Relaxed crystal structures

LiTiPtAl (F-43m), relaxed in r2SCAN+rVV10:
{"group": "F-43m", "cell": {"a": 6.095}, "sites": [["Li", "4a", 0, 0, 0], ["Ti", "4c", 0.25, 0.25, 0.25], ["Pt", "4b", 0.5, 0.5, 0.5], ["Al", "4d", 0.75, 0.75, 0.75]]}

LiMgPtSb (F-43m), relaxed in r2SCAN+rVV10:
{"group": "F-43m", "cell": {"a": 6.458}, "sites": [["Li", "4a", 0, 0, 0], ["Mg", "4c", 0.25, 0.25, 0.25], ["Pt", "4b", 0.5, 0.5, 0.5], ["Sb", "4d", 0.75, 0.75, 0.75]]}

LiNbTe2 (P63/mmc), relaxed in r2SCAN+rVV10:
{"group": "P6_3/mmc", "cell": {"a": 3.772, "c": 14.663}, "sites": [["Li", "2a", 0, 0, 0], ["Nb", "2b", 0, 0, 0.25], ["Te", "4f", "1/3", "2/3", 0.1289]]}

LiZr2Te3 (P63/mmc), relaxed in r2SCAN+rVV10:
{"group": "P6_3/mmc", "cell": {"a": 3.905, "c": 22.138}, "sites": [["Li", "2a", 0, 0, 0], ["Zr", "4e", 0, 0, 0.1643], ["Te", "4f", "1/3", "2/3", 0.0814], ["Te", "2d", "1/3", "2/3", 0.75]]}

LiZr2Te3 (P63/mmc), relaxed in r2SCAN+rVV10:
{"group": "P6_3/mmc", "cell": {"a": 3.873, "c": 22.392}, "sites": [["Li", "2a", 0, 0, 0], ["Zr", "4e", 0, 0, 0.1639], ["Te", "4f", "1/3", "2/3", 0.0815], ["Te", "2c", "1/3", "2/3", 0.25]]}

LiHf2Te3 (P63/mmc), relaxed in r2SCAN+rVV10:
{"group": "P6_3/mmc", "cell": {"a": 3.83, "c": 22.348}, "sites": [["Li", "2a", 0, 0, 0], ["Hf", "4e", 0, 0, 0.1645], ["Te", "4f", "1/3", "2/3", 0.0826], ["Te", "2c", "1/3", "2/3", 0.25]]}

LiTh2Te3 (P-3m1), relaxed in r2SCAN+rVV10:
{"group": "P-3m1", "cell": {"a": 4.407, "c": 10.797}, "sites": [["Li", "1a", 0, 0, 0], ["Te", "2d", "1/3", "2/3", 0.1564], ["Th", "2d", "1/3", "2/3", 0.6628], ["Te", "1b", 0, 0, 0.5]]}

LiTh2Te3 (R3m), relaxed in r2SCAN+rVV10:
{"group": "R3m", "cell": {"a": 4.45, "c": 33.532}, "sites": [["Li", "3a", 0, 0, 0.14], ["Te", "3a", 0, 0, -0.0051], ["Te", "3a", 0, 0, 0.2207], ["Te", "3a", 0, 0, 0.7722], ["Th", "3a", 0, 0, 0.3797], ["Th", "3a", 0, 0, 0.6094]]}

LiTh2Te3 (R-3m), relaxed in r2SCAN+rVV10:
{"group": "R-3m", "cell": {"a": 4.361, "c": 33.037}, "sites": [["Li", "3b", 0, 0, 0.5], ["Te", "3a", 0, 0, 0], ["Te", "6c", 0, 0, 0.2186], ["Th", "6c", 0, 0, 0.3877]]}

LiLa2Th2Te5 (R-3m), relaxed in r2SCAN+rVV10:
{"group": "R-3m", "cell": {"a": 4.479, "c": 54.612}, "sites": [["Li", "3a", 0, 0, 0], ["Te", "6c", 0, 0, 0.303], ["La", "6c", 0, 0, 0.3981], ["Te", "6c", 0, 0, 0.1001], ["Th", "6c", 0, 0, 0.1992], ["Te", "3b", 0, 0, 0.5]]}

LiTh4Sb2Te3 (R-3m), relaxed in r2SCAN+rVV10:
{"group": "R-3m", "cell": {"a": 4.442, "c": 54.547}, "sites": [["Li", "3a", 0, 0, 0], ["Te", "6c", 0, 0, 0.3026], ["Th", "6c", 0, 0, 0.3997], ["Sb", "6c", 0, 0, 0.0988], ["Th", "6c", 0, 0, 0.2017], ["Te", "3b", 0, 0, 0.5]]}

LiBi2Th4Te3 (R-3m), relaxed in r2SCAN+rVV10:
{"group": "R-3m", "cell": {"a": 4.437, "c": 55.65}, "sites": [["Li", "3a", 0, 0, 0], ["Te", "6c", 0, 0, 0.3034], ["Th", "6c", 0, 0, 0.3978], ["Bi", "6c", 0, 0, 0.0987], ["Th", "6c", 0, 0, 0.1999], ["Te", "3b", 0, 0, 0.5]]}

ThSbTe (P4/nmm), relaxed in r2SCAN+rVV10:
{"group": "P4/nmm", "origin": 2, "cell": {"a": 4.426, "c": 9.136}, "sites": [["Sb", "2a", 0.75, 0.25, 0], ["Th", "2c", 0.25, 0.25, 0.2642], ["Te", "2c", 0.25, 0.25, 0.6297]]}

LiTh4Sb2Te3 (P-3m1), relaxed in r2SCAN+rVV10:
{"group": "P-3m1", "cell": {"a": 4.38, "c": 18.658}, "sites": [["Li", "1a", 0, 0, 0], ["Te", "2d", "1/3", "2/3", 0.0916], ["Th", "2c", 0, 0, 0.1982], ["Sb", "2d", "1/3", "2/3", 0.7038], ["Th", "2d", "1/3", "2/3", 0.3946], ["Te", "1b", 0, 0, 0.5]]}

LiTh4Sb2Te3 (P63/mmc), relaxed in r2SCAN+rVV10:
{"group": "P6_3/mmc", "cell": {"a": 4.405, "c": 37.118}, "sites": [["Li", "2a", 0, 0, 0], ["Te", "4f", "1/3", "2/3", 0.0454], ["Th", "4f", "1/3", "2/3", 0.5985], ["Sb", "4e", 0, 0, 0.1465], ["Th", "4f", "1/3", "2/3", 0.1947], ["Te", "2d", "1/3", "2/3", 0.75]]}
